Relaxed structures: amorphous SiO2/HfO2 with an oxide layer of 75% Al and 25% In

Each slab has the added oxide between SiO2 below and HfO2 above. Learned potentials melted, quenched and relaxed it. DFT then relaxed only its middle, for up to 12 steps.

A slab (Al6Hf24In2O108Si24), relaxed in r2SCAN:
164
Lattice="10.5 0 0 0 10.5 0 0 0 29" pbc="T T F"
O 4.412 6.795 5.476
O 7.144 5.593 5.577
O 6.762 8.245 5.615
O 9.366 8.758 5.624
O 7.743 0.365 5.81
O 1.712 7.989 5.806
O 1.966 5.513 6.012
Si 6.051 6.814 5.991
O 9.973 4.476 6.059
Si 2.872 6.86 6.197
Si 7.913 9.271 6.205
O 7.751 3.126 6.355
Si 8.308 4.665 6.381
Si 0.274 8.526 6.444
O 5.55 1.588 6.486
Si 7.18 1.645 6.685
Si 0.908 4.649 6.918
O 0.64 10.018 6.935
O 3.124 0.401 7.036
O 1.903 3.441 7.441
Si 4.538 0.977 7.604
O 5.881 6.712 7.603
O 10.245 7.582 7.644
O 8.402 5.485 7.778
O 3.268 7.054 7.774
Si 1.796 0.036 7.906
O 7.734 9.245 7.853
O 4.245 4.676 7.979
O 7.498 1.3 8.263
O 0.429 5.288 8.35
Si 4.544 6.226 8.361
Si 9.655 6.299 8.429
Si 3.195 3.532 8.453
O 5.365 10.351 8.454
O 4.045 2.17 8.562
O 1.057 1.199 8.801
Si 6.973 10.341 8.812
O 2.264 9.379 8.952
O 9.213 7.094 9.737
O 4.939 6.356 9.912
O 2.629 3.733 10.008
Si 0.479 1.052 10.311
O 10.029 2.36 10.401
O 7.161 10.066 10.377
Si 2.357 9.53 10.589
O 9.151 4.783 10.653
O 1.914 0.558 11.032
O 1.795 5.911 11.049
O 10.026 10.383 10.959
Si 8.864 6.314 11.083
O 3.852 9.304 11.172
Si 5.772 6.136 11.287
O 1.421 8.43 11.303
Si 2.042 4.358 11.373
O 7.321 6.616 11.411
Si 9.58 3.46 11.504
O 6.222 1.643 11.732
O 5.695 4.619 11.769
Si 6.894 0.212 11.853
Si 1.065 7.026 12.002
O 0.623 3.839 12.062
O 9.955 6.801 12.176
O 5.004 7.181 12.268
Al 6.518 3.205 12.412
Si 4.674 8.737 12.424
O 8.294 3.29 12.454
Si 9.819 0.109 12.586
O 2.95 3.919 12.719
O 5.936 9.682 12.71
O 8.216 0.152 12.774
O 10.473 1.53 12.976
O 1.751 6.801 13.415
O 10.429 9.517 13.632
In 1.558 2.564 13.862
O 5.468 3.227 13.942
O 3.917 8.791 13.901
Al 4.052 4.333 14.076
Al 2.955 7.367 14.436
O 4.218 6.055 14.601
O 2.067 0.824 14.937
O 0.202 3.574 15.034
O 8.014 2.507 15.176
Hf 0.779 10.003 15.335
In 5.228 9.589 15.444
Al 6.294 2.787 15.463
O 3.043 3.808 15.477
O 6.163 0.898 15.577
Si 9.555 2.673 15.624
O 1.969 8.252 15.641
O 6.239 7.777 15.821
O 9.854 1.052 15.897
O 6.238 4.57 15.981
Al 5.39 6.187 16.001
Hf 7.913 0.74 16.885
O 9.03 9.385 17.01
O 3.774 6.326 17.117
O 9.226 3.253 17.157
Hf 2.301 4.424 17.237
O 3.998 9.278 17.151
O 1.193 6.142 17.445
O 8.75 6.183 17.365
O 6.55 2.557 17.456
O 1.276 9.954 17.509
O 1.404 2.584 17.581
Hf 2.382 7.947 17.641
O 6.614 9.804 17.593
O 6.269 6.214 17.712
Hf 7.552 7.921 17.657
Hf 7.531 4.524 17.765
Al 2.043 1.007 18.072
O 3.72 1.083 18.547
O 3.787 4.202 18.58
O 8.99 0.989 18.653
Hf 10.226 2.789 18.936
Hf 10.158 6.176 18.882
Hf 5.009 9.683 18.895
Hf 10.091 9.684 18.864
Hf 5.114 2.566 18.965
Hf 4.761 6.171 19.001
O 3.682 7.892 19.241
O 8.961 7.988 19.172
O 0.981 4.448 19.349
O 8.944 4.441 19.276
O 0.968 7.995 19.26
O 6.203 4.378 19.413
O 6.215 7.987 19.37
O 6.081 0.896 19.522
O 0.935 0.952 19.468
O 10.283 2.687 21.048
O 10.281 6.186 21.048
O 10.281 9.687 21.048
O 5.029 2.689 21.072
O 5.028 6.188 21.071
O 5.027 9.687 21.072
O 2.311 2.681 21.257
O 7.555 2.69 21.256
O 2.309 6.183 21.255
O 7.555 6.187 21.256
O 2.31 9.683 21.258
O 7.553 9.688 21.258
Hf 1.196 0.932 21.536
Hf 1.196 4.432 21.533
Hf 1.195 7.933 21.533
Hf 6.44 0.939 21.553
Hf 6.44 4.438 21.554
Hf 6.44 7.937 21.554
Hf 9.033 2.687 22.636
Hf 9.033 6.186 22.636
Hf 9.032 9.686 22.636
Hf 3.776 2.681 22.655
Hf 3.775 6.182 22.653
Hf 3.776 9.682 22.655
O 5.071 0.936 23.028
O 10.323 0.937 23.004
O 5.071 4.436 23.029
O 10.326 4.434 23.004
O 5.071 7.933 23.028
O 10.325 7.937 23.003
O 2.627 0.931 23.076
O 7.884 0.94 23.071
O 2.628 4.432 23.071
O 7.886 4.439 23.072
O 2.628 7.931 23.072
O 7.886 7.936 23.07

A slab (Al6Hf24In2O108Si24), relaxed in r2SCAN:
164
Lattice="10.5 0 0 0 10.5 0 0 0 29" pbc="T T F"
O 4.008 6.889 5.451
O 0.987 2.714 5.589
O 1.86 5.415 5.577
O 1.375 8.033 5.635
O 0.278 0.039 5.781
O 5.607 4.732 5.821
O 6.736 7.254 5.835
Si 2.464 6.873 6.047
O 9.162 8.438 5.989
Si 5.41 6.345 6.145
O 5.872 1.86 6.172
Si 0.933 4.253 6.21
O 9.908 4.815 6.316
Si 0.179 8.973 6.288
Si 1.073 1.298 6.44
O 6.916 9.828 6.434
Si 6.163 3.413 6.638
Si 7.649 8.38 6.626
O 2.594 0.757 6.661
O 7.766 3.491 6.657
Si 6.219 0.589 7.169
Si 8.824 4.387 7.456
O 1.383 4.031 7.74
O 5.21 6.527 7.743
O 2.664 7.051 7.667
O 4.829 0.07 7.865
O 0.377 8.959 7.886
O 0.527 1.597 7.97
Si 3.307 0.58 8.116
O 5.564 3.476 8.139
O 8.032 5.595 8.136
O 7.77 8.082 8.237
O 7.292 1.156 8.281
Si 3.836 6.4 8.594
O 3.392 2.081 8.739
Si 0.557 3.048 8.719
O 9.531 3.603 8.697
O 3.46 4.846 8.717
Si 4.21 3.451 9.003
O 2.446 10.055 9.079
Si 7.895 6.815 9.222
Si 0.795 9.576 9.284
Si 8.342 0.621 9.569
O 9.864 10.449 9.558
O 3.997 7.106 10.002
O 9.259 6.891 10.062
O 1.109 3.113 10.214
O 6.636 6.836 10.26
O 0.878 8.42 10.416
O 4.683 3.568 10.546
O 7.417 10.124 10.452
O 8.627 1.872 10.567
O 0.99 5.726 10.874
Si 0.082 7.099 10.975
Si 5.262 7.402 10.965
O 5.22 9.027 11.117
O 5.45 1.246 11.283
Si 0.717 4.203 11.379
Si 6.147 10.29 11.433
O 9.593 4.101 11.597
Si 5.491 2.822 11.705
Si 8.561 2.885 11.798
O 7.018 3.357 11.924
O 4.983 6.732 12.386
O 10.204 7.302 12.511
O 1.516 3.705 12.663
O 6.521 10.265 13.008
O 4.733 3.182 13.083
O 9.003 2.299 13.314
O 8.883 9.359 13.854
O 8.584 5.513 14.026
Al 5.222 6.885 14.066
Si 7.263 9.423 14.158
Al 1.741 3.244 14.298
Hf 9.373 7.276 14.309
O 6.702 7.893 14.298
In 9.982 0.79 14.51
Si 4.828 3.792 14.59
O 1.699 1.504 14.725
O 5.606 5.241 14.75
Hf 9.057 3.847 14.895
O 3.215 4.096 14.901
O 0.483 4.146 15.156
O 0.721 7.267 15.215
O 3.887 7.326 15.205
O 5.488 2.624 15.465
O 7.181 10.412 15.469
In 2.29 5.91 15.734
O 4.418 0.085 16.036
Al 5.885 1.038 16.026
O 9.094 2.035 16.008
O 2.356 9.395 15.985
Al 2.652 0.63 16.059
O 10.127 9.928 16.066
O 8.66 7.161 16.284
Al 0.838 8.677 16.299
O 7.898 4.316 16.51
Al 4.058 8.735 16.467
Hf 6.662 5.996 16.768
O 5.714 8.03 16.955
Hf 8.614 0.146 17.287
O 2.222 1.424 17.514
O 5.146 5.118 17.549
O 6.756 1.154 17.564
O 2.35 5.246 17.618
O 9.898 5.152 17.904
O 0.702 8.136 17.931
Hf 9.041 3.265 18.043
O 9.864 1.297 18.341
Hf 9.186 7.265 18.256
O 3.693 8.677 18.274
O 8.183 9.114 18.424
O 7.291 6.649 18.557
Hf 5.853 8.31 18.948
Hf 3.908 4.985 19.133
Hf 1.328 1.697 19.213
Hf 0.95 5.085 19.221
O 7.641 3.031 19.285
Hf 6.202 1.724 19.448
O 2.348 3.534 19.459
Hf 2.113 8.416 19.497
O 4.96 3.184 19.7
O 10.399 3.295 19.658
O 5.568 10.237 19.715
O 2.385 6.46 19.762
O 4.987 6.74 19.781
O 10.309 6.747 19.837
O 1.328 10.266 19.794
O 3.597 1.488 21.403
O 8.847 1.491 21.392
O 3.597 4.987 21.403
O 8.851 4.993 21.389
O 3.593 8.495 21.403
O 8.847 8.502 21.389
O 0.879 1.492 21.594
O 6.125 1.489 21.597
O 0.879 4.989 21.591
O 6.125 4.992 21.589
O 0.876 8.494 21.596
O 6.123 8.492 21.59
Hf 5.011 3.24 21.883
Hf 10.264 3.24 21.874
Hf 5.01 6.741 21.884
Hf 10.266 6.741 21.872
Hf 5.008 10.241 21.886
Hf 10.262 10.244 21.876
Hf 2.348 1.489 22.989
Hf 7.602 1.49 22.979
Hf 2.347 4.987 22.987
Hf 7.601 4.992 22.974
Hf 2.346 8.491 22.989
Hf 7.6 8.492 22.975
O 8.895 3.243 23.345
O 8.898 6.744 23.342
O 1.2 3.241 23.41
O 3.645 3.236 23.359
O 6.456 3.244 23.404
O 1.203 6.738 23.405
O 3.646 6.739 23.359
O 6.457 6.743 23.403
O 1.201 10.242 23.41
O 3.644 10.24 23.364
O 6.455 10.239 23.408
O 8.896 10.244 23.352

A slab (Al6Hf24In2O108Si24), relaxed in r2SCAN:
164
Lattice="10.5 0 0 0 10.5 0 0 0 29" pbc="T T F"
O 7.545 0.778 5.446
O 10.329 0.141 5.562
O 1.851 8.677 5.674
O 4.796 1.503 5.79
O 2.276 0.732 5.94
O 2.401 5.958 5.892
O 6.737 3.185 5.958
Si 8.825 0.057 6.175
Si 6.364 1.635 6.203
O 4.416 7.71 6.175
O 8.548 8.969 6.17
Si 2.773 7.508 6.328
Si 1.202 10.078 6.268
O 6.147 5.694 6.37
O 2.776 3.269 6.45
Si 3.366 1.736 6.557
O 0.393 4.509 6.906
Si 2.027 4.667 6.86
Si 6.69 4.343 7.071
O 9.346 6.672 7.111
Si 5.548 6.995 7.132
Si 8.456 7.984 7.436
O 8.212 4.478 7.614
O 6.854 7.806 7.644
O 8.913 0.657 7.707
Si 9.656 5.201 7.722
O 6.475 1.238 7.786
O 2.497 7.604 7.927
O 0.888 9.844 7.858
O 3.584 1.217 8.073
O 5.593 3.934 8.213
O 2.55 5.073 8.348
O 4.798 6.534 8.492
O 9.142 8.653 8.74
Si 7.773 1.135 8.769
Si 3.217 6.475 8.838
Si 0.05 9.358 9.16
O 10.115 5.268 9.269
Si 4.284 0.833 9.444
O 8.282 2.515 9.419
O 0.769 8.001 9.595
Si 5.329 3.72 9.817
O 7.524 0.158 10.063
O 4.891 2.166 10.088
O 4.223 9.953 10.062
O 4.244 4.735 10.354
O 0.262 10.42 10.373
O 2.703 6.744 10.459
O 6.622 3.939 10.759
Si 10.427 4.842 10.793
Si 7.997 3.12 10.916
Si 1.215 7.426 10.976
O 1.181 3.886 11.215
O 9.12 4.142 11.376
O 0.258 6.265 11.478
Al 3.815 5.806 11.604
Si 7.811 0.273 11.703
O 7.956 1.885 11.952
Si 0.263 9.994 11.993
O 1.08 8.571 12.082
O 4.723 7.121 12.19
O 9.151 9.986 12.193
O 6.637 10.258 12.66
Si 1.58 3.982 12.827
O 2.959 4.918 12.858
O 1.022 0.278 13.143
O 1.77 2.558 13.505
O 0.527 4.858 13.607
O 8.085 5.561 13.699
Si 4.468 7.505 13.73
O 2.907 7.331 14.131
O 5.136 8.849 14.232
Si 6.504 9.731 14.216
Si 1.402 1.259 14.417
Al 9.606 5.303 14.442
O 5.063 6.094 14.473
Al 3.391 5.321 14.705
O 7.755 8.861 14.67
Al 6.751 5.517 14.758
O 3.7 3.67 15.019
O 6.197 0.502 15.222
In 5.042 2.3 15.228
O 6.684 3.731 15.223
O 0.053 1.319 15.321
O 2.664 0.806 15.364
O 9.937 6.651 15.582
O 9.571 4.088 15.741
In 1.368 7.678 15.708
Al 8.602 7.982 15.95
Al 8.113 3.209 16.092
O 2.4 5.833 16.055
O 10.182 9.054 16.148
O 7.213 6.535 16.161
O 8.114 1.597 16.823
Hf 9.896 0.39 16.946
O 4.833 1.636 17.206
O 2.226 8.884 17.193
O 8.008 9.374 17.318
Hf 3.083 0.303 17.387
O 4.831 9.609 17.506
Hf 6.453 0.3 17.609
O 7.997 4.175 17.599
O 4.792 4.361 17.634
Hf 10.052 5.197 17.553
O 4.67 6.784 17.599
O 1.248 3.962 17.66
O 1.159 0.821 17.771
Hf 6.431 5.718 17.933
Hf 2.973 5.563 17.997
O 0.947 6.607 18.053
O 8.754 6.698 18.182
O 9.752 1.698 18.89
O 3.066 1.753 18.96
Hf 1.175 2.594 19.047
Hf 4.734 2.941 19.018
Hf 4.689 8.233 19.025
Hf 1.425 8.335 19.025
O 6.519 1.754 19.067
Hf 8.184 8.335 19.105
Hf 8.195 2.905 19.165
O 6.463 7.144 19.316
O 3.003 7.051 19.419
O 10.045 9.22 19.402
O 9.902 4.272 19.47
O 3.014 9.619 19.496
O 6.526 9.656 19.464
O 3.035 4.226 19.569
O 6.483 4.324 19.588
O 1.246 3.129 21.183
O 4.747 3.129 21.181
O 8.25 3.131 21.179
O 1.239 8.38 21.176
O 4.748 8.379 21.176
O 8.259 8.381 21.176
O 1.247 0.408 21.37
O 4.748 0.404 21.372
O 8.25 0.407 21.367
O 1.245 5.655 21.372
O 4.746 5.654 21.373
O 8.247 5.657 21.368
Hf 2.994 4.54 21.666
Hf 6.497 4.541 21.663
Hf 9.995 4.538 21.663
Hf 2.995 9.793 21.659
Hf 6.5 9.792 21.657
Hf 9.998 9.789 21.661
Hf 1.246 1.874 22.765
Hf 4.748 1.876 22.762
Hf 8.25 1.874 22.761
Hf 1.244 7.128 22.76
Hf 4.747 7.127 22.759
Hf 8.249 7.127 22.759
O 2.997 3.169 23.138
O 6.499 3.168 23.134
O 9.993 3.166 23.137
O 2.993 8.42 23.127
O 6.5 8.419 23.127
O 9.998 8.418 23.139
O 2.997 0.728 23.186
O 6.499 0.727 23.186
O 9.997 0.723 23.188
O 2.995 5.98 23.188
O 6.497 5.979 23.186
O 9.994 5.975 23.188

A slab (Al6Hf24In2O108Si24), relaxed in r2SCAN:
164
Lattice="10.5 0 0 0 10.5 0 0 0 28" pbc="T T F"
O 3.939 5.173 5.025
O 6.318 6.711 5.002
O 8.316 8.392 5.181
O 9.181 1.003 5.322
O 1.421 1.264 5.256
O 1.202 4.577 5.32
O 3.978 0.631 5.457
O 8.992 4.563 5.519
O 10.44 6.802 5.528
O 5.67 9.144 5.489
O 0.269 9.429 5.457
O 6.534 1.057 5.681
Si 5.37 5.598 5.694
Si 0.126 0.5 5.84
Si 6.825 8.054 5.763
O 6.305 4.277 5.85
Si 2.709 4.539 5.913
Si 9.786 8.22 5.887
Si 10.389 5.257 6.001
Si 5.329 0.082 6.131
Si 2.78 1.459 6.125
O 3.137 3.019 6.21
Si 7.97 1.132 6.404
Si 7.769 4.099 6.508
O 8.038 2.604 7.039
O 4.993 6.322 7.094
O 2.613 5.385 7.297
O 7.034 8.044 7.392
O 0.086 0.824 7.452
O 9.595 8.329 7.502
O 8.042 10.459 7.515
O 2.591 0.856 7.626
O 10.423 5.112 7.636
O 5.168 0.045 7.754
O 7.86 4.992 7.858
Si 3.793 6.082 8.137
Si 8.206 8.943 8.081
O 3.162 7.562 8.547
Si 1.27 0.757 8.553
Si 9.235 4.966 8.728
O 1.496 9.716 9.116
Si 4.97 0.394 9.29
O 4.337 5.352 9.456
O 9.351 3.623 9.641
Si 2.722 8.744 9.582
O 4.258 1.786 9.746
O 1.185 1.865 9.688
O 8.043 8.867 9.675
O 9.108 6.166 9.809
O 6.468 0.561 9.909
O 4.063 9.689 9.897
O 6.66 5.693 10.739
Si 5.091 5.299 10.9
O 2.532 8.114 11.051
Si 9.166 3.323 11.231
Si 8.186 6.041 11.151
Si 7.513 8.806 11.206
Si 1.301 1.824 11.312
Si 4.331 2.324 11.29
Si 6.926 1.032 11.402
O 7.918 2.303 11.43
O 4.98 3.772 11.376
O 5.936 8.57 11.492
O 1.145 0.266 11.707
O 2.785 2.33 11.817
O 0.064 2.749 11.821
O 8.264 7.505 11.868
O 8.779 4.745 11.984
O 4.396 6.242 11.99
O 7.771 10.244 11.954
O 5.449 1.371 12.096
Hf 4.157 8.171 12.19
O 3.236 9.893 13.159
Si 1.591 10.224 13.177
O 0.848 8.894 13.639
O 1.319 0.962 14.135
O 7.295 6.19 14.274
O 4.706 8.032 14.313
O 5.624 3.697 14.44
O 8.098 2.439 14.723
O 0.345 3.452 14.918
O 1.611 6.378 14.874
Hf 6.976 8.014 14.93
In 4.412 10.23 14.873
O 6.498 10.229 14.873
Hf 7.405 4.387 15.005
O 8.813 8.525 15.055
Al 1.78 2.166 15.262
O 2.778 3.717 15.26
Hf 0.279 8.01 15.326
Al 1.375 4.767 15.493
Al 7.142 1.202 15.641
O 3.406 1.35 15.767
In 3.443 7.145 15.764
Al 9.59 2.494 15.855
Hf 4.634 3.512 16.063
O 2.043 8.482 16.442
O 9.821 6.584 16.509
O 5.75 1.819 16.621
O 8.947 3.986 16.643
O 8.592 1.051 16.662
O 0.605 1.773 16.658
O 6.392 4.534 16.681
O 6.453 7.507 16.77
O 4.048 5.534 16.929
O 4.629 9.567 16.93
O 10.303 9.053 17.138
O 1.36 4.974 17.323
Al 9.252 10.364 17.709
Hf 4.087 0.924 17.757
Al 9.068 7.685 17.784
Hf 9.874 5.105 17.976
O 2.986 2.707 18.079
O 8.025 9.144 18.14
Hf 6.223 5.639 18.334
Hf 6.022 8.917 18.345
O 8.149 6.192 18.424
O 2.394 0.087 18.492
Hf 1.481 8.695 18.468
Hf 1.188 1.874 18.571
Hf 2.953 5.208 18.658
O 2.641 7.123 18.75
O 10.319 0.324 19.006
O 10.484 3.497 19.037
O 4.869 4.243 18.96
O 5.246 7.227 19.047
O 10.394 7.287 18.979
O 5.351 0.177 19.069
O 1.229 1.928 20.666
O 6.479 1.929 20.668
O 1.229 5.437 20.663
O 6.479 5.434 20.667
O 1.231 8.935 20.665
O 6.48 8.935 20.667
O 3.952 1.938 20.861
O 9.201 1.939 20.861
O 3.952 5.437 20.862
O 9.2 5.438 20.86
O 3.952 8.937 20.86
O 9.203 8.936 20.861
Hf 10.318 0.188 21.148
Hf 10.317 7.188 21.148
Hf 5.067 0.187 21.15
Hf 5.066 3.688 21.154
Hf 10.315 3.689 21.15
Hf 5.067 7.189 21.151
Hf 2.481 1.935 22.25
Hf 2.481 5.437 22.25
Hf 2.481 8.936 22.25
Hf 7.732 1.935 22.252
Hf 7.732 5.437 22.252
Hf 7.733 8.936 22.251
O 1.188 0.187 22.622
O 6.439 0.188 22.623
O 1.189 3.689 22.619
O 6.439 3.687 22.625
O 1.188 7.189 22.622
O 6.439 7.191 22.623
O 3.629 0.187 22.674
O 8.88 0.186 22.674
O 3.629 3.687 22.677
O 8.88 3.688 22.677
O 3.629 7.186 22.675
O 8.88 7.185 22.676

A slab (Al6Hf24In2O108Si24), relaxed in r2SCAN:
164
Lattice="10.5 0 0 0 10.5 0 0 0 29" pbc="T T F"
O 1.486 5.811 5.316
O 1.448 0.438 5.609
O 2.027 2.975 5.572
O 0.643 8.482 5.672
O 9.312 0.175 5.99
O 3.98 1.221 5.987
Si 1.259 4.335 6.029
O 10.128 4.132 6.069
O 6.756 0.891 6.152
Si 1.515 7.2 6.225
O 5.111 9.277 6.233
Si 0.287 9.986 6.231
Si 2.407 1.551 6.305
O 3.102 7.544 6.439
Si 5.26 0.381 6.558
Si 8.188 0.898 6.965
Si 4.492 8.036 7.117
O 7.865 5.227 7.245
O 8.543 2.497 7.291
Si 9.067 4.085 7.324
O 5.612 6.841 7.312
O 1.867 4.511 7.532
O 0.76 6.857 7.631
O 2.063 1.444 7.936
O 0.387 9.993 7.855
Si 6.961 6.324 8.111
O 5.217 0.581 8.158
O 8.077 10.421 8.31
Si 0.943 5.465 8.452
O 7.754 7.709 8.543
O 10.018 4.666 8.575
O 4.125 8.691 8.573
Si 0.948 0.635 8.856
Si 7.718 9.167 9.244
Si 4.861 9.972 9.266
O 10.362 1.719 9.454
O 6.744 5.498 9.486
O 1.437 5.745 9.938
O 6.255 9.423 9.855
O 1.539 10.312 10.128
O 8.387 3.431 10.295
O 4.03 0.031 10.506
O 8.747 9.219 10.481
Si 9.764 2.628 10.678
Si 7.127 4.421 10.657
O 5.744 3.667 10.95
O 0.48 3.606 11.195
Si 2.697 9.909 11.221
Si 1.37 4.928 11.33
O 2.971 8.314 11.585
O 2.96 4.806 11.706
O 9.405 1.685 11.937
O 7.566 5.267 12.002
O 7.07 7.839 11.998
Si 8.385 8.789 11.996
Al 4.617 4.262 12.106
O 0.801 5.928 12.493
O 5.133 5.987 12.54
O 9.7 8.007 12.513
O 2.429 0.152 12.628
Si 6.724 6.45 12.761
Hf 3.161 6.799 12.921
O 8.098 10.084 12.927
Si 8.486 1.149 13.138
O 7.128 2.04 13.276
O 4.742 3.227 13.494
Si 0.153 7.139 13.461
O 1.558 7.828 13.811
Si 5.704 2.08 14.016
O 5.107 0.578 14.227
O 2.812 5.261 14.248
O 7.1 6.677 14.289
In 2.714 9.562 14.282
O 4.019 7.747 14.508
O 9.262 1.272 14.564
O 9.887 6.806 14.816
O 1.061 10.014 15.44
Al 8.314 6.453 15.464
Si 2.308 4.721 15.634
O 5.841 2.412 15.693
O 0.736 4.325 15.66
O 8.511 4.729 15.746
Hf 10.455 0.86 16.046
Al 4.249 6.873 16.034
O 3.121 3.353 16.102
O 5.304 5.507 16.056
Hf 5.35 0.246 16.183
Al 4.909 3.859 16.222
O 3.559 9.839 16.177
O 6.653 9.289 16.269
Si 9.839 4.25 16.451
O 2.741 5.957 16.668
O 9.746 2.7 17.01
O 8.247 7.264 17.273
O 9.446 0.06 17.601
O 4.275 7.836 17.627
O 1.522 0.87 17.727
O 6.804 0.782 17.829
O 4.184 0.841 17.933
O 9.857 5.07 17.883
Hf 7.8 9.316 17.858
O 4.665 3.617 17.971
Hf 2.715 9.499 18.016
O 1.653 7.735 18.132
In 7.94 2.442 18.153
Hf 2.821 2.517 18.276
O 7.3 4.345 18.281
O 1.958 4.325 18.387
Al 8.104 5.902 18.48
Al 2.43 6.071 18.494
O 6.492 6.296 19.35
O 6.387 9.306 19.305
Hf 0.063 0.73 19.393
Hf 5.105 7.708 19.431
Hf 5.412 0.794 19.518
Hf 0.275 4.246 19.542
Hf 5.626 4.321 19.497
Hf 0.14 7.797 19.552
O 1.184 9.605 19.642
O 1.227 2.389 19.678
O 3.868 5.975 19.719
O 9.233 2.425 19.821
O 6.452 2.464 19.842
O 9.11 9.291 19.782
O 3.835 9.451 19.805
O 1.186 6.059 19.897
O 9.117 6.141 19.927
O 3.87 2.32 19.982
O 10.251 0.718 21.544
O 10.253 4.216 21.548
O 10.255 7.713 21.549
O 5.004 0.709 21.556
O 5.008 4.212 21.554
O 5.008 7.704 21.559
O 2.477 0.704 21.74
O 7.723 0.719 21.748
O 2.478 4.204 21.742
O 2.482 7.703 21.747
O 7.726 4.221 21.753
O 7.726 7.716 21.751
Hf 3.594 2.456 22.033
Hf 8.839 2.468 22.033
Hf 3.596 5.952 22.037
Hf 8.841 5.968 22.037
Hf 3.594 9.455 22.038
Hf 8.839 9.468 22.031
Hf 1.004 0.706 23.128
Hf 6.255 0.714 23.142
Hf 1.005 4.204 23.131
Hf 6.255 4.214 23.144
Hf 1.006 7.705 23.133
Hf 6.257 7.711 23.146
O 4.961 2.463 23.511
O 10.211 2.464 23.504
O 4.958 5.956 23.519
O 10.209 5.962 23.51
O 4.958 9.461 23.517
O 10.208 9.468 23.502
O 2.153 2.453 23.555
O 7.404 2.465 23.564
O 2.15 5.951 23.556
O 7.403 5.968 23.57
O 2.149 9.454 23.555
O 7.401 9.465 23.561

A slab (Al6Hf24In2O108Si24), relaxed in r2SCAN:
164
Lattice="10.5 0 0 0 10.5 0 0 0 29" pbc="T T F"
O 1.109 0.936 5.441
O 3.78 10.468 5.362
O 6.567 9.819 5.621
O 9.047 0.356 5.652
O 8.426 7.992 5.779
Si 2.573 0.771 6.122
Si 8.095 9.594 6.153
Si 10.237 1.318 6.276
O 10.096 2.97 6.286
O 6.473 6.124 6.278
Si 5.128 10.182 6.286
O 3.135 2.263 6.46
O 8.878 5.301 6.525
Si 7.968 6.648 6.635
O 5.051 3.951 6.806
O 5.435 1.147 6.968
Si 9.962 4.317 7.248
O 4.681 8.892 7.171
Si 4.541 2.48 7.256
Si 5.628 5.337 7.429
O 0.673 5.413 7.528
O 2.347 10.496 7.557
O 10.433 0.871 7.831
O 8.275 9.634 7.766
O 2.32 7.533 7.946
O 4.578 6.407 8.036
O 7.896 7.128 8.204
Si 3.906 7.888 8.185
Si 0.96 6.769 8.422
O 10.276 7.886 8.409
O 6.603 4.826 8.627
Si 1.273 0.52 8.662
O 9.624 3.639 8.695
Si 8.754 8.41 8.718
O 4.354 2.448 8.863
O 1.821 1.871 9.309
O 8.229 1.341 9.52
O 4.184 8.372 9.694
O 1.239 6.061 9.815
Si 8.842 2.816 9.85
Si 3.191 2.394 9.961
Si 7.469 5.239 10.04
O 0.955 10.027 9.982
O 8.269 9.111 10.122
O 9.034 5.872 10.326
O 2.76 3.898 10.366
O 7.666 3.708 10.501
Si 7.878 0.154 10.605
Si 2.166 5.279 10.868
O 9.925 2.685 11.036
O 6.62 6.178 11.045
O 6.325 0.346 11.066
O 3.757 1.35 11.054
O 3.352 6.288 11.201
O 0.136 7.804 11.245
Si 3.784 7.856 11.18
Si 1.021 9.166 11.441
Si 10.062 6.306 11.56
O 2.584 8.784 11.655
O 8.896 0.422 11.842
Si 5.178 1.196 11.881
O 0.907 5.183 11.976
O 5.634 2.743 12.132
O 5.04 7.849 12.189
Si 9.681 1.751 12.332
Si 5.982 6.554 12.491
O 0.752 1.678 12.828
O 3.308 3.785 12.895
O 0.585 9.738 12.889
O 9.328 6.323 12.966
O 5.31 5.228 13.059
Si 4.866 3.7 13.206
O 4.813 0.535 13.285
O 8.874 2.427 13.537
In 1.456 3.527 13.465
O 6.787 6.952 13.85
Al 1.235 0.386 14.111
In 8.785 7.881 14.144
O 7.74 9.6 14.356
Al 3.872 0.725 14.707
O 5.298 3.178 14.69
O 2.444 1.838 14.756
O 2.631 9.915 14.798
Al 8.949 2.026 15.21
O 0.085 1.161 15.372
O 0.974 4.04 15.408
Al 6.011 6.944 15.498
O 2.374 7.197 15.516
O 10.045 7.441 15.739
O 4.98 8.331 15.734
Al 3.213 8.651 15.931
Hf 6.74 9.78 15.988
O 4.886 0.374 16.123
O 8.332 3.503 16.06
O 7.974 0.978 16.211
Al 1.308 2.356 16.157
Hf 1.019 6.006 16.169
O 7.443 7.702 16.192
Hf 6.297 3.664 16.324
O 5.751 5.534 16.486
O 2.486 2.145 17.459
O 10.498 2.415 17.536
Hf 8.932 7.679 17.542
O 5.319 2.454 17.562
O 9.845 5.738 17.552
O 2.889 9.458 17.578
O 2.124 5.626 17.708
O 7.78 9.565 17.789
Hf 9.166 0.499 17.942
O 10.328 9.205 17.901
Hf 3.898 0.795 17.98
Hf 9.179 3.944 18.064
O 7.195 4.245 18.341
O 8.157 1.936 18.854
O 7.802 6.921 19.008
Hf 1.397 9.461 19.177
Hf 1.357 2.449 19.324
Hf 6.298 2.433 19.338
Hf 6.183 5.862 19.257
O 2.503 0.673 19.521
O 4.504 6.894 19.507
O 10.428 0.547 19.647
O 5.167 0.767 19.563
Hf 2.576 5.926 19.566
O 1.362 7.536 19.561
O 10.214 3.816 19.745
O 2.471 3.952 19.785
O 5.235 4.103 19.847
O 1.081 2.271 21.392
O 6.334 2.271 21.398
O 1.084 5.767 21.391
O 6.333 5.772 21.399
O 1.083 9.268 21.392
O 6.337 9.268 21.397
O 3.809 2.274 21.595
O 9.054 2.272 21.586
O 3.807 5.774 21.593
O 9.057 5.775 21.585
O 3.806 9.275 21.594
O 9.058 9.272 21.587
Hf 4.922 0.524 21.886
Hf 10.172 0.524 21.874
Hf 4.923 4.025 21.883
Hf 10.171 4.023 21.872
Hf 4.921 7.526 21.885
Hf 10.173 7.523 21.873
Hf 2.335 2.272 22.979
Hf 7.588 2.271 22.98
Hf 2.335 5.771 22.979
Hf 7.59 5.773 22.98
Hf 2.333 9.272 22.98
Hf 7.59 9.269 22.98
O 1.042 0.522 23.348
O 1.042 4.023 23.347
O 1.041 7.523 23.348
O 3.482 0.523 23.41
O 6.296 0.522 23.355
O 8.738 0.521 23.402
O 3.483 4.023 23.407
O 6.295 4.025 23.355
O 8.736 4.023 23.399
O 3.481 7.523 23.408
O 6.295 7.527 23.355
O 8.738 7.521 23.403
